Relaxed point defects in Al2S3 (I41/amd)

Each is one defect in a periodic cell, named by the atoms that it adds and removes. Nearby atoms may have rearranged, and its site needn't be the most stable one. Unless it was free, the lattice is the bulk crystal's, which may come from another functional.

Hf in place of one Al atom (Al31HfS48, charge -1, atomic moments summing to 0.8 μB), loosely relaxed in r2SCAN:
80
Lattice="-7.0485 -7.0485 0 7.0485 -7.0485 0 -3.5242 -3.5242 14.9837" pbc="T T T"
S -1.713 -12.339 0
S 1.718 -5.295 0.005
Al 3.543 -8.803 1.342
Al -3.51 -8.82 1.354
S -0.023 -14.032 2.317
S 0.009 -10.684 2.331
S 0.025 -6.99 2.307
S 0.002 -3.633 2.322
Al 1.605 -12.382 2.429
Al -1.624 -12.34 2.442
Al -1.593 -5.333 2.404
Al 1.626 -5.296 2.443
S -3.506 -3.709 2.47
S -3.521 -10.717 2.593
S -3.529 -6.936 2.584
S 3.528 -6.919 2.598
S -1.821 -5.378 4.842
S -1.902 -12.311 4.891
S -5.214 -5.376 4.87
S 1.908 -5.261 4.89
Al -3.522 -10.433 5.039
Hf 3.553 -10.441 5.002
Al -3.522 -7.227 5.02
Al 3.518 -7.151 5.045
S -1.852 -8.831 5.146
S -5.197 -8.83 5.152
S 1.781 -8.703 5.204
S 5.283 -8.689 5.155
Al -0.02 -12.324 6.166
Al 0.025 -5.284 6.153
Al -1.762 -15.82 7.532
S -7.068 -10.507 7.504
S -3.532 -10.513 7.488
S -0.016 -10.512 7.52
Al -5.29 -8.807 7.493
Al -1.777 -8.806 7.499
S -7.044 -7.087 7.534
S -3.531 -7.096 7.472
S -0.037 -7.074 7.544
S 3.525 -7.084 7.496
S 3.495 -10.463 7.564
Al 1.73 -8.763 7.55
Al -3.538 -5.297 8.846
Al -3.533 -12.328 8.852
S -5.376 -8.808 9.834
S -1.696 -8.804 9.849
Al -7.049 -10.421 9.948
S -8.716 -8.797 9.867
S 1.642 -8.787 9.879
Al -0.021 -10.415 9.956
Al -7.041 -7.186 9.959
Al -0.032 -7.182 9.965
S -5.429 -12.331 10.094
S -1.628 -12.332 10.099
S 1.622 -12.332 10.098
S -1.639 -5.28 10.101
S 0.01 -13.968 12.387
S -7.042 -10.715 12.378
S 0.002 -10.712 12.381
S -0.002 -6.908 12.387
Al -5.131 -12.341 12.524
Al -1.898 -12.347 12.531
Al -5.13 -5.289 12.52
Al -1.903 -5.286 12.537
S -3.516 -14.016 12.638
S -3.508 -10.672 12.631
S -3.513 -6.962 12.635
S -3.517 -3.613 12.634
Al -7.053 -8.826 13.618
Al -0.005 -8.816 13.613
S -5.224 -5.29 14.947
S -1.821 -15.882 14.981
Al -3.519 -14.109 14.977
S -5.226 -12.346 14.96
S -1.806 -12.345 14.962
Al -3.506 -10.59 14.962
S -5.216 -8.834 14.959
Al -3.516 -7.059 14.972
S -1.809 -5.295 14.97
Al -3.53 -3.535 14.967

Hf in place of one Al atom (Al31HfS48, atomic moments summing to 0.6 μB), loosely relaxed in r2SCAN:
80
Lattice="-7.0485 -7.0485 0 7.0485 -7.0485 0 -3.5242 -3.5242 14.9837" pbc="T T T"
S -1.767 -12.251 0.018
S 1.763 -12.249 0.017
S -1.696 -5.305 0.015
S 1.693 -5.305 0.015
Al -0.001 -3.549 -0.001
Al -3.489 -8.821 1.367
Al 3.486 -8.82 1.368
S -0.001 -10.675 2.337
S -0.003 -6.967 2.344
S -0.002 -3.624 2.341
S -0.006 -14.021 2.536
Al -1.62 -12.336 2.48
Al 1.612 -12.339 2.481
Al -1.617 -5.293 2.458
Al 1.611 -5.294 2.459
S -3.522 -10.713 2.621
S -3.529 -6.913 2.607
S 3.523 -6.913 2.608
S -3.531 -3.664 2.62
S -1.915 -12.324 4.91
S -5.139 -5.277 4.908
S -1.9 -5.289 4.89
S 1.895 -5.289 4.89
Al -3.527 -10.427 5.054
Al 3.525 -10.427 5.052
Al -3.526 -7.193 5.051
Al 3.522 -7.192 5.051
S -5.196 -8.811 5.16
S -1.855 -8.809 5.156
S 1.852 -8.81 5.155
S 5.192 -8.811 5.158
Al -0.003 -12.336 6.132
Al -0.002 -5.289 6.132
S -7.048 -10.523 7.498
S -3.527 -10.519 7.484
S -0.002 -10.522 7.498
S 3.526 -10.521 7.483
Al -5.288 -8.81 7.492
Al -1.763 -8.812 7.49
Al 1.762 -8.813 7.489
S -7.052 -7.102 7.497
S -3.524 -7.101 7.482
S 0.002 -7.104 7.496
S 3.522 -7.1 7.482
Al -1.763 -1.763 7.49
Al -3.524 -12.334 8.848
Al -3.523 -5.287 8.848
S -8.718 -8.812 9.822
S -5.378 -8.813 9.825
S -1.67 -8.814 9.825
S 1.67 -8.812 9.821
Al -7.048 -10.43 9.929
Al 0 -10.43 9.929
Al -7.051 -7.196 9.928
Al 0.002 -7.197 9.926
S -5.421 -12.334 10.091
S -1.626 -12.334 10.09
S 1.613 -12.346 10.072
S -1.61 -5.299 10.07
S 0.005 -13.958 12.36
S -7.048 -10.709 12.372
S 0.003 -10.71 12.373
S -0.004 -6.91 12.36
S -3.52 -3.602 12.444
Al -5.137 -12.33 12.521
Al -1.909 -12.33 12.522
Al -5.138 -5.283 12.499
Al -1.906 -5.287 12.5
S -3.524 -14 12.639
S -3.523 -10.656 12.636
S -3.524 -6.947 12.643
Al -7.012 -8.803 13.612
Al -0.037 -8.802 13.613
Al -3.525 -14.074 14.981
S -5.219 -12.318 14.965
S -1.83 -12.319 14.965
Al -3.525 -10.574 14.982
S -5.289 -5.374 14.963
S -1.759 -5.372 14.962
Hf -3.525 -3.525 14.982

Hf in place of one Al atom (Al31HfS48, charge -3), loosely relaxed in r2SCAN:
80
Lattice="-7.0485 -7.0485 0 7.0485 -7.0485 0 -3.5242 -3.5242 14.9837" pbc="T T T"
S 1.702 -12.334 0.023
Al -0.007 -10.568 -0.001
Al 7.042 -7.051 0.001
S 1.695 -5.286 0.016
Al -3.512 -8.804 1.362
Al 3.535 -8.816 1.357
S -0.037 -13.998 2.344
S -0.038 -10.668 2.342
S -0.033 -6.967 2.326
S -0.034 -3.608 2.328
Al -1.682 -12.334 2.401
Al -1.644 -5.288 2.432
Al 1.615 -12.332 2.452
Al 1.579 -5.287 2.46
S -3.578 -10.69 2.578
S -3.522 -6.927 2.592
S 3.47 -6.933 2.579
S -3.519 -3.645 2.587
S -2.098 -12.334 4.801
S -5.002 -5.28 4.863
S -1.859 -5.288 4.885
S 1.836 -5.287 4.893
Al -3.595 -10.405 5.021
Al 3.573 -10.417 5.037
Al -3.476 -7.204 5.039
Al 3.454 -7.218 5.022
S -1.857 -8.851 5.138
S 5.194 -8.773 5.14
S 1.843 -8.853 5.151
S -5.207 -8.769 5.153
Hf -0.043 -12.348 6.096
Al -0.01 -5.29 6.199
S -7.059 -10.519 7.512
S -3.53 -10.517 7.481
S 3.537 -10.506 7.486
Al -8.807 -8.815 7.534
Al -5.284 -8.826 7.541
Al -1.756 -8.814 7.531
Al 1.761 -8.802 7.54
S -3.509 -7.12 7.488
S -0.011 -7.106 7.513
S 3.518 -7.109 7.483
S 0.018 -10.495 7.634
S -7.031 -7.134 7.647
Al -3.517 -12.337 8.823
Al -3.547 -5.288 8.811
S -8.733 -8.851 9.904
S -5.368 -8.864 9.91
S -1.687 -8.773 9.903
S 1.677 -8.762 9.91
Al -7.057 -10.445 9.961
Al 0 -10.375 10.012
Al -7.045 -7.251 10.02
Al -0.01 -7.181 9.962
S -5.425 -12.337 10.083
S -1.641 -12.338 10.099
S 1.64 -12.337 10.104
S -1.638 -5.288 10.086
S 0 -13.963 12.405
S -7.051 -10.721 12.396
S -0.002 -10.711 12.401
S -0.005 -6.901 12.396
Al -5.142 -12.339 12.512
Al -1.915 -12.34 12.509
Al -5.124 -5.284 12.503
Al -1.901 -5.283 12.528
S -3.525 -14.019 12.648
S -3.524 -10.66 12.644
S -3.514 -6.965 12.648
S -3.515 -3.602 12.65
Al -7.079 -8.82 13.595
Al -0.04 -8.805 13.59
S -5.26 -15.859 14.974
S -5.24 -12.338 14.955
S -1.818 -12.339 14.969
Al -3.533 -10.575 14.975
S -5.255 -8.814 14.973
Al -3.535 -7.047 14.978
S -5.238 -5.284 14.951
S -1.819 -5.282 14.979

Hf in place of one Al atom (Al31HfS48, charge -2, atomic moments summing to 0.5 μB), loosely relaxed in r2SCAN:
80
Lattice="-7.0485 -7.0485 0 7.0485 -7.0485 0 -3.5242 -3.5242 14.9837" pbc="T T T"
S 1.697 -12.357 0.002
S 1.71 -5.293 0.011
Al -3.491 -8.814 1.358
Al 3.564 -8.794 1.351
S -0.036 -14.031 2.316
S -0.004 -10.682 2.332
S 0.014 -6.99 2.306
S -0.015 -3.629 2.322
Al 1.596 -12.381 2.437
Al -1.637 -12.335 2.437
Al -1.606 -5.332 2.397
Al 1.616 -5.292 2.449
S -3.517 -3.712 2.466
S -3.531 -10.714 2.589
S -3.533 -6.933 2.576
S 3.522 -6.91 2.59
S -1.82 -5.374 4.845
S -1.893 -12.305 4.892
S -5.213 -5.374 4.874
S 1.904 -5.255 4.89
Al -3.522 -10.434 5.034
Hf 3.554 -10.436 4.997
Al -3.523 -7.232 5.01
Al 3.517 -7.15 5.039
S -5.202 -8.833 5.147
S -1.855 -8.834 5.129
S 5.278 -8.686 5.135
S 1.777 -8.7 5.195
Al -0.007 -12.315 6.178
Al 0.035 -5.276 6.164
Al -1.771 -15.819 7.537
S -7.073 -10.501 7.503
S -3.534 -10.505 7.486
S -0.02 -10.502 7.52
Al -5.298 -8.805 7.49
Al -1.784 -8.803 7.497
Al 1.725 -8.762 7.546
S -7.055 -7.089 7.53
S -3.538 -7.099 7.471
S -0.046 -7.08 7.539
S 3.518 -7.087 7.496
S 3.495 -10.46 7.56
Al -3.551 -12.331 8.835
Al -3.556 -5.302 8.832
S -5.384 -8.802 9.833
S -8.723 -8.79 9.887
S -1.701 -8.799 9.863
S 1.638 -8.784 9.877
Al -7.059 -10.415 9.952
Al -0.029 -10.409 9.961
Al -7.051 -7.181 9.959
Al -0.039 -7.179 9.964
S -5.434 -12.329 10.086
S -1.639 -12.326 10.093
S 1.617 -12.331 10.091
S -1.649 -5.279 10.094
S 0.014 -13.962 12.387
S -7.041 -10.715 12.379
S 0.003 -10.712 12.383
S 0.002 -6.905 12.386
Al -5.125 -12.34 12.512
Al -1.889 -12.345 12.533
Al -5.124 -5.287 12.51
Al -1.894 -5.284 12.539
S -3.504 -14.014 12.634
S -3.499 -10.668 12.63
S -3.502 -6.96 12.631
S -3.507 -3.61 12.632
Al -7.076 -8.826 13.606
Al -0.028 -8.817 13.604
S -5.223 -12.342 14.949
S -5.226 -8.83 14.947
S -5.222 -5.286 14.937
S -5.247 -15.859 14.973
Al -3.519 -14.106 14.975
S -1.798 -12.344 14.969
Al -3.507 -10.588 14.961
Al -3.519 -7.056 14.97
S -1.805 -5.293 14.976
Al -3.533 -3.532 14.966

Hf in place of one Al atom (Al63HfS96, charge +1), relaxed in r2SCAN:
160
Lattice="0 14.097 0 14.097 0 0 3.5242 3.5242 -14.9837" pbc="T T T"
S 5.291 5.342 -14.955
S 8.867 5.284 -14.968
S 12.277 5.284 -14.968
S 15.854 5.341 -14.955
Al 3.524 7.12 -14.97
Al 10.573 7.054 -14.982
S 5.241 12.325 -14.974
S 8.86 12.336 -14.971
S 12.284 12.337 -14.971
S 15.904 12.325 -14.975
Al 7.056 8.817 -13.621
Al 14.089 8.817 -13.621
Al 7.096 15.859 -13.598
Al 14.049 15.859 -13.597
S 3.524 10.667 -12.651
S 3.524 14.006 -12.672
S 10.573 14.003 -12.652
S 10.573 3.617 -12.647
S 3.524 6.95 -12.645
S 10.573 6.958 -12.646
S 10.572 10.664 -12.649
S 3.524 3.637 -12.511
Al 5.176 5.321 -12.475
Al 8.961 5.289 -12.523
Al 12.185 5.29 -12.523
Al 15.969 5.322 -12.476
Al 5.147 12.331 -12.529
Al 8.957 12.332 -12.53
Al 12.188 12.332 -12.53
Al 15.998 12.331 -12.529
S 7.041 3.668 -12.375
S 14.105 3.668 -12.375
S 7.054 6.92 -12.369
S 14.092 6.922 -12.368
S 7.048 10.711 -12.379
S 14.096 10.711 -12.378
S 7.051 13.963 -12.376
S 14.094 13.963 -12.375
S 5.431 5.298 -10.076
S 8.68 5.286 -10.094
S 12.467 5.286 -10.093
S 15.713 5.299 -10.076
S 5.42 12.339 -10.101
S 8.677 12.336 -10.096
S 12.468 12.335 -10.095
S 15.726 12.339 -10.1
Al 7.057 3.379 -9.927
Al 14.088 3.379 -9.926
Al 7.062 7.201 -9.926
Al 14.084 7.202 -9.922
Al 7.052 10.429 -9.939
Al 14.093 10.429 -9.939
Al 7.052 14.242 -9.936
Al 14.094 14.242 -9.936
S 5.384 8.809 -9.828
S 8.726 8.814 -9.826
S 12.419 8.814 -9.824
S 15.762 8.81 -9.827
S 5.383 15.864 -9.828
S 8.723 15.86 -9.829
S 12.423 15.859 -9.827
S 15.762 15.863 -9.827
Al 3.525 12.336 -8.852
Al 3.524 5.29 -8.838
Al 10.573 5.286 -8.841
Al 10.571 12.334 -8.848
Al 1.762 1.762 -7.492
Al 5.288 1.763 -7.493
Al 8.81 1.762 -7.492
Al 12.333 1.761 -7.491
S 3.524 3.473 -7.479
S 7.05 3.472 -7.503
S 10.572 3.471 -7.476
S 14.096 3.471 -7.501
S 3.523 7.102 -7.476
S 7.051 7.102 -7.503
S 10.572 7.099 -7.475
S 14.094 7.102 -7.497
Al 1.762 8.811 -7.492
Al 5.289 8.81 -7.494
Al 8.81 8.811 -7.492
Al 12.331 8.811 -7.49
S 3.527 10.519 -7.487
S 7.048 10.522 -7.508
S 10.569 10.52 -7.481
S 14.097 10.52 -7.508
S 10.571 14.15 -7.481
S 14.097 14.149 -7.505
S 3.525 14.151 -7.483
S 7.048 14.151 -7.508
Al 7.05 5.287 -6.136
Al 14.095 5.286 -6.132
Al 7.048 12.336 -6.143
Al 14.097 12.331 -6.146
S 1.858 1.758 -5.157
S 5.198 1.763 -5.157
S 8.898 1.761 -5.155
S 12.237 1.758 -5.156
S 1.859 8.812 -5.157
S 5.202 8.807 -5.16
S 8.895 8.807 -5.157
S 12.237 8.812 -5.156
Al 3.537 10.42 -5.062
Al 10.559 10.42 -5.058
Al 3.533 14.243 -5.058
Al 10.563 14.242 -5.056
Al 3.527 3.38 -5.048
Al 10.568 3.379 -5.047
Al 3.528 7.192 -5.045
Al 10.569 7.192 -5.045
S 1.895 5.283 -4.884
S 5.153 5.286 -4.889
S 8.944 5.285 -4.887
S 12.2 5.282 -4.883
S 1.907 12.323 -4.908
S 5.154 12.335 -4.891
S 8.941 12.335 -4.89
S 12.189 12.323 -4.908
S 3.527 3.658 -2.609
S 10.569 3.658 -2.607
S 3.524 6.911 -2.606
S 10.572 6.911 -2.605
S 3.529 10.7 -2.616
S 10.567 10.701 -2.615
S 3.516 13.954 -2.609
S 10.58 13.953 -2.608
Al 1.622 5.291 -2.455
Al 5.432 5.289 -2.454
Al 8.664 5.289 -2.454
Al 12.474 5.29 -2.455
Al 1.651 12.3 -2.509
Al 5.435 12.332 -2.46
Al 8.66 12.332 -2.46
Al 12.445 12.3 -2.508
S 14.097 13.984 -2.472
S 7.048 3.619 -2.332
S 14.097 3.615 -2.311
S 7.048 6.957 -2.334
S 14.097 6.954 -2.333
S 7.048 10.664 -2.338
S 14.097 10.671 -2.338
S 7.047 14.005 -2.337
Al 3.572 1.762 -1.387
Al 10.525 1.762 -1.386
Al 3.532 8.805 -1.363
Al 10.564 8.805 -1.363
Hf 0 0 0.001
Al 7.048 0 0
S 1.716 5.296 -0.009
S 5.336 5.285 -0.013
S 8.76 5.285 -0.013
S 12.38 5.296 -0.01
Al 0 7.048 0
Al 7.048 7.049 0
Al 14.096 10.5 -0.013
Al 7.048 10.568 -0.002
S 1.767 12.279 -0.028
S 5.343 12.338 -0.016
S 8.753 12.338 -0.016
S 12.329 12.279 -0.028

Hf in place of one Al atom (Al31HfS48, charge +1), loosely relaxed in HSE06:
80
Lattice="-7.0485 -7.0485 0 7.0485 -7.0485 0 -3.5242 -3.5242 14.9837" pbc="T T T"
S -1.773 -12.273 0.026
S 1.771 -12.274 0.026
Al -0.001 -10.508 0.011
S -1.712 -5.303 0.01
S 1.711 -5.302 0.01
Hf 0 -0.002 -0.001
Al -3.483 -8.806 1.397
Al 3.481 -8.804 1.396
S 0 -10.674 2.33
S 0 -6.954 2.33
S 0 -3.617 2.307
S 0.001 -13.986 2.478
Al -1.649 -12.302 2.507
Al 1.649 -12.302 2.508
Al -1.613 -5.289 2.465
Al 1.613 -5.289 2.463
S -3.531 -10.705 2.623
S -3.532 -6.898 2.615
S 3.532 -6.897 2.615
S -3.519 -3.656 2.621
S -1.915 -12.322 4.906
S -5.135 -5.275 4.908
S -1.9 -5.283 4.883
S 1.901 -5.282 4.882
Al -3.533 -10.419 5.073
Al 3.531 -10.42 5.07
Al -3.52 -7.194 5.067
Al 3.519 -7.193 5.069
S -5.195 -8.804 5.162
S -1.859 -8.811 5.16
S 1.859 -8.811 5.16
S 5.192 -8.804 5.162
Al -0.002 -12.332 6.138
Al 0.001 -5.287 6.131
S -7.048 -10.52 7.495
S -3.528 -10.518 7.488
S -0.002 -10.518 7.498
S 3.526 -10.519 7.485
Al -5.288 -8.81 7.492
Al -1.763 -8.812 7.49
Al 1.763 -8.812 7.488
S -7.052 -7.103 7.495
S -3.523 -7.105 7.482
S 0.002 -7.105 7.493
S 3.523 -7.103 7.485
Al -1.763 -1.763 7.49
Al -3.524 -5.29 8.842
Al -3.527 -12.336 8.85
S -8.717 -8.819 9.818
S -5.384 -8.812 9.821
S -1.666 -8.812 9.819
S 1.669 -8.819 9.818
Al -7.044 -10.43 9.912
Al -0.005 -10.429 9.914
Al -7.057 -7.203 9.91
Al 0.007 -7.204 9.908
S -5.427 -12.341 10.098
S -1.625 -12.341 10.097
S 1.61 -12.348 10.072
S -1.611 -5.301 10.073
S -0.007 -13.967 12.359
S -7.057 -10.725 12.365
S 0.006 -10.725 12.366
S 0.005 -6.918 12.358
Al -5.139 -12.335 12.517
Al -1.913 -12.334 12.515
Al -5.174 -5.32 12.472
Al -1.878 -5.32 12.471
S -3.527 -3.638 12.504
S -3.527 -6.948 12.649
S -3.526 -14.006 12.672
S -3.526 -10.669 12.65
Al -7.008 -8.818 13.584
Al -0.043 -8.817 13.583
S -5.237 -12.321 14.971
S -1.815 -12.321 14.97
Al -3.525 -10.574 14.982
Al -3.527 -7.115 14.967
S -1.752 -5.351 14.955
S -5.297 -5.35 14.955

Hf in place of one Al atom (Al31HfS48, atomic moments summing to 0.6 μB), relaxed in HSE06:
80
Lattice="-7.0485 -7.0485 0 7.0485 -7.0485 0 -3.5242 -3.5242 14.9837" pbc="T T T"
S -1.76 -12.254 0.012
S 1.759 -12.255 0.012
S -1.697 -5.306 0.013
S 1.695 -5.305 0.013
Al -0.002 -3.549 0.003
Al -3.489 -8.819 1.373
Al 3.488 -8.818 1.374
S 0 -10.689 2.323
S -0.001 -6.958 2.337
S -0.001 -3.63 2.336
S -0.003 -14.015 2.517
Al -1.62 -12.338 2.475
Al 1.616 -12.341 2.476
Al -1.618 -5.293 2.454
Al 1.615 -5.293 2.454
S -3.522 -10.716 2.621
S -3.529 -6.909 2.61
S 3.524 -6.909 2.611
S -3.53 -3.668 2.621
S -1.916 -12.324 4.904
S -5.135 -5.275 4.904
S -1.902 -5.287 4.886
S 1.9 -5.286 4.886
Al -3.525 -10.427 5.056
Al 3.524 -10.427 5.055
Al -3.523 -7.191 5.054
Al 3.522 -7.191 5.055
S -5.189 -8.81 5.166
S -1.859 -8.809 5.164
S 1.858 -8.81 5.163
S 5.187 -8.81 5.165
Al -0.001 -12.336 6.133
Al -0.001 -5.289 6.13
S -7.048 -10.522 7.498
S -3.527 -10.519 7.483
S -0.002 -10.52 7.499
S 3.525 -10.519 7.483
Al -5.287 -8.811 7.491
Al -1.763 -8.812 7.49
Al 1.761 -8.812 7.489
S -7.051 -7.104 7.497
S -3.524 -7.103 7.481
S 0.001 -7.104 7.497
S 3.522 -7.101 7.482
Al -1.763 -1.763 7.49
Al -3.525 -12.334 8.85
Al -3.525 -5.287 8.848
S -8.713 -8.813 9.815
S -5.384 -8.813 9.817
S -1.667 -8.814 9.816
S 1.663 -8.813 9.815
Al -7.047 -10.432 9.925
Al -0.003 -10.432 9.926
Al -7.05 -7.196 9.925
Al -0.001 -7.196 9.924
S -5.426 -12.337 10.094
S -1.624 -12.336 10.094
S 1.609 -12.347 10.076
S -1.61 -5.299 10.076
S 0.004 -13.955 12.359
S -7.05 -10.714 12.37
S 0.003 -10.713 12.37
S -0.003 -6.907 12.359
Al -5.141 -12.33 12.526
Al -1.908 -12.33 12.527
Al -5.142 -5.282 12.505
Al -1.906 -5.285 12.506
S -3.523 -3.608 12.463
S -3.525 -13.993 12.644
S -3.525 -10.665 12.643
S -3.526 -6.934 12.657
Al -7.013 -8.805 13.606
Al -0.037 -8.804 13.607
Al -3.524 -14.074 14.977
S -5.221 -12.318 14.967
S -1.828 -12.317 14.967
Al -3.525 -10.574 14.982
S -5.284 -5.368 14.969
S -1.766 -5.368 14.969
Hf -3.525 -3.525 14.982

Hf in place of one Al atom (Al31HfS48, charge -1), relaxed in HSE06:
80
Lattice="-7.0485 -7.0485 0 7.0485 -7.0485 0 -3.5242 -3.5242 14.9837" pbc="T T T"
S 1.733 -12.27 0.015
S -1.711 -5.318 -0.001
S 1.695 -5.317 0.031
Al -0.003 -3.56 0.006
S 1.75 -1.84 0.005
Hf 0.004 -0.007 -0.001
Al -3.471 -8.829 1.374
Al 3.527 -8.832 1.391
S -0.023 -10.697 2.324
S -0.024 -6.969 2.339
S -0.025 -3.646 2.349
Al -1.645 -5.304 2.436
S -0.051 -14.051 2.517
Al -1.637 -12.352 2.455
Al 1.567 -12.372 2.475
Al 1.596 -5.304 2.468
S -3.537 -10.734 2.621
S -3.551 -6.915 2.602
S 3.503 -6.916 2.61
S -3.564 -3.698 2.616
S -1.911 -12.331 4.909
S -5.143 -5.284 4.901
S -1.897 -5.297 4.887
S 1.896 -5.293 4.895
Al -3.516 -10.437 5.044
Al 3.532 -10.439 5.036
Al -3.517 -7.197 5.039
Al 3.532 -7.197 5.041
S -5.179 -8.819 5.168
S -1.855 -8.816 5.151
S 1.869 -8.818 5.165
S 5.193 -8.819 5.153
Al 0.005 -12.343 6.144
Al 0.004 -5.295 6.144
S -7.042 -10.525 7.505
S -3.517 -10.52 7.476
S 0.004 -10.525 7.507
S 3.537 -10.525 7.472
Al -5.281 -8.815 7.492
Al -1.756 -8.818 7.49
Al 1.769 -8.82 7.488
S -7.05 -7.11 7.508
S -3.516 -7.11 7.473
S 0.004 -7.115 7.504
S 3.529 -7.11 7.475
Al -1.756 -1.769 7.49
Al -3.518 -12.341 8.837
Al -3.517 -5.292 8.836
S -8.707 -8.818 9.826
S -5.382 -8.819 9.815
S -1.658 -8.821 9.828
S 1.667 -8.818 9.812
Al -7.045 -10.439 9.939
Al 0.005 -10.439 9.942
Al -7.045 -7.197 9.943
Al 0.003 -7.2 9.936
S 1.63 -12.352 10.078
S -5.41 -12.343 10.086
S -1.617 -12.339 10.092
S -1.602 -5.306 10.074
S 0.05 -13.937 12.363
S -7.017 -10.721 12.37
S 0.037 -10.718 12.378
S 0.023 -6.901 12.359
Al -5.11 -12.333 12.514
Al -1.868 -12.331 12.543
Al -5.083 -5.262 12.505
Al -1.878 -5.283 12.526
S -3.464 -3.585 12.463
S -3.487 -13.989 12.63
S -3.49 -10.668 12.641
S -3.493 -6.937 12.655
Al -7.041 -8.803 13.588
Al -0.043 -8.805 13.607
S -5.209 -12.318 14.95
S -5.265 -15.792 14.978
Al -3.513 -14.075 14.973
S -1.803 -12.316 14.98
Al -3.519 -10.58 14.982
S -5.247 -5.365 14.964
